Relaxed surfaces of MgAs (Pbca)

Miller indices refer to the conventional cell with roughly a = 5.9 Å, b = 7.7 Å, c = 7.9 Å. A slab's termination, or an adsorbate's site, needn't be the most stable one. Unless it was free, the lattice is the bulk crystal's, which may come from another functional.

A (001) slab (16 As and 16 Mg atoms), relaxed in r2SCAN:
32
Lattice="5.7995 0 0 0 7.8494 0 0 0 28.4192" pbc="T T F"
As 3.769 3.486 7.502
As 4.93 7.411 7.502
Mg 2.929 1.171 7.608
Mg 5.77 5.096 7.608
As 0.874 0.429 9.046
As 2.026 4.354 9.046
Mg 5.551 2.756 9.426
Mg 3.148 6.681 9.426
Mg 2.702 2.867 11.127
Mg 0.198 6.792 11.127
As 3.773 0.487 11.472
As 4.926 4.412 11.472
As 0.853 3.454 12.986
As 2.046 7.378 12.986
Mg 5.627 1.053 13.345
Mg 3.073 4.977 13.345
Mg 2.727 1.053 15.074
Mg 0.173 4.977 15.074
As 3.753 3.454 15.433
As 4.946 7.378 15.433
As 0.873 0.487 16.947
As 2.027 4.412 16.947
Mg 5.602 2.867 17.292
Mg 3.097 6.792 17.292
Mg 2.652 2.756 18.993
Mg 0.248 6.681 18.993
As 3.774 0.429 19.373
As 4.925 4.354 19.373
Mg 0.029 1.171 20.812
Mg 2.87 5.096 20.812
As 0.869 3.486 20.917
As 2.031 7.411 20.917

A (012) slab (48 As and 48 Mg atoms), relaxed in r2SCAN with the first 36 atoms held:
96
Lattice="11.599 0 0 5.7995 17.5722 0 0 0 24.3185" pbc="T T F"
Mg 8.531 15.423 10.105
Mg 14.331 15.423 10.105
Mg 3.068 9.244 10.687
Mg 8.867 9.244 10.687
As 9.562 13.111 10.834
As 15.362 13.111 10.834
Mg 2.732 4.978 10.94
Mg 8.531 4.978 10.94
As 2.037 0.153 11.274
As 7.836 0.153 11.274
As 4.937 3.435 11.281
As 10.736 3.435 11.281
Mg 5.632 16.182 11.616
Mg 11.431 16.182 11.616
As 6.662 8.049 11.722
As 12.462 8.049 11.722
Mg 5.967 11.916 11.869
Mg 11.767 11.916 11.869
Mg 5.632 5.737 12.45
Mg 11.431 5.737 12.45
As 4.937 9.605 12.597
As 10.736 9.605 12.597
Mg 5.967 1.471 12.703
Mg 11.767 1.471 12.703
As 6.662 14.219 13.037
As 12.462 14.219 13.037
As 9.562 17.5 13.045
As 15.362 17.5 13.045
Mg 8.867 12.676 13.379
Mg 14.667 12.676 13.379
As 2.037 4.543 13.485
As 7.836 4.543 13.485
Mg 8.531 8.41 13.632
Mg 14.331 8.41 13.632
Mg 3.068 2.231 14.213
Mg 8.867 2.231 14.213
Mg 13.552 9.738 7.064
As 8.974 1.953 7.159
Mg 8.664 16.448 7.314
As 11.198 10.664 7.435
As 4.201 0.983 7.624
Mg 6.499 2.108 7.618
Mg 14.486 17.033 7.586
As 13.533 7.254 7.696
As 7.659 7.805 7.67
Mg 8.786 10.154 7.755
As 12.582 15.244 8.035
As 6.729 15.048 8.136
As 4.017 10.823 8.178
Mg 11.229 1.543 8.332
Mg 11.573 5.741 8.409
Mg 5.941 6.091 8.59
Mg 11.627 12.856 8.699
Mg 5.624 12.816 8.867
As 10.747 16.549 9.013
As 16.664 16.616 9.061
Mg 11.662 8.661 9.152
As 9.404 7.044 9.335
Mg 5.748 8.956 9.303
As 12.47 3.575 9.453
As 3.652 6.976 9.466
As 6.623 3.831 9.558
Mg 3.119 1.999 9.82
Mg 8.679 2.144 9.842
As 13.814 11.596 9.802
As 7.834 11.552 9.883
As 9.565 6.101 14.436
As 3.584 6.058 14.517
Mg 8.72 15.51 14.477
Mg 14.28 15.655 14.499
As 10.776 13.823 14.76
As 13.746 10.678 14.853
As 4.929 14.079 14.865
Mg 11.651 8.697 15.015
As 7.994 10.61 14.983
Mg 5.736 8.993 15.166
As 0.734 1.038 15.258
As 6.651 1.105 15.306
Mg 11.775 4.837 15.451
Mg 5.772 4.798 15.62
Mg 11.458 11.563 15.728
Mg 5.825 11.912 15.909
Mg 6.17 16.111 15.986
As 13.382 6.83 16.14
As 10.669 2.606 16.182
As 4.817 2.41 16.283
Mg 8.612 7.5 16.564
As 9.74 9.849 16.649
As 3.866 10.399 16.622
Mg 2.912 0.62 16.732
Mg 10.9 15.545 16.7
As 13.198 16.671 16.695
As 6.2 6.989 16.884
Mg 8.735 1.206 17.005
As 8.425 15.7 17.16
Mg 3.847 7.916 17.254

A (010) slab (16 As and 16 Mg atoms), relaxed in r2SCAN:
32
Lattice="5.7995 0 0 0 7.8949 0 0 0 28.1619" pbc="T T F"
As 3.828 0.217 7.284
As 0.928 3.73 7.284
Mg 2.907 5.468 7.815
Mg 0.007 6.374 7.815
Mg 5.604 1.403 8.989
Mg 2.705 2.544 8.989
As 4.917 4.176 9.003
As 2.017 7.667 9.003
Mg 0.216 5.059 11.226
Mg 3.115 6.783 11.226
As 4.965 0.753 11.566
As 2.065 3.194 11.566
As 3.78 4.641 12.636
As 0.88 7.201 12.636
Mg 2.782 1.172 13.137
Mg 5.682 2.775 13.137
Mg 2.782 5.12 15.025
Mg 5.682 6.723 15.025
As 3.78 0.694 15.526
As 0.88 3.254 15.526
As 4.965 4.701 16.596
As 2.065 7.142 16.596
Mg 0.216 1.112 16.936
Mg 3.115 2.836 16.936
As 4.917 0.228 19.159
As 2.017 3.719 19.159
Mg 5.604 5.351 19.173
Mg 2.705 6.491 19.173
Mg 2.907 1.521 20.347
Mg 0.007 2.427 20.347
As 3.828 4.165 20.878
As 0.928 7.678 20.878

A (011) slab (16 As and 16 Mg atoms), relaxed in r2SCAN:
32
Lattice="5.7995 0 0 0 11.1329 0 0 0 25.3279" pbc="T T F"
As 0.564 5.597 7.615
Mg 3.247 5.895 7.872
As 1.023 0.633 8.155
Mg 0.285 3.176 8.211
Mg 3.429 11.023 8.791
As 3.876 8.424 8.889
As 3.736 3.633 9.502
Mg 0.001 6.783 9.832
Mg 0.263 9.868 9.924
As 1.981 1.968 10.119
As 2.179 8.151 10.693
Mg 2.728 5.503 11.148
Mg 5.507 2.818 11.347
As 4.913 0.22 11.818
As 4.948 6.382 12.418
Mg 3.127 9.575 12.637
Mg 2.673 1.429 12.691
As 0.852 4.623 12.91
As 0.887 10.785 13.51
Mg 0.293 8.187 13.981
Mg 3.071 5.501 14.18
As 3.621 2.854 14.635
As 3.819 9.037 15.209
Mg 5.536 1.137 15.403
Mg 5.799 4.222 15.496
As 2.064 7.371 15.826
As 1.924 2.58 16.439
Mg 2.37 11.115 16.537
Mg 5.514 7.828 17.117
As 4.777 10.372 17.173
Mg 2.552 5.11 17.456
As 5.236 5.407 17.713
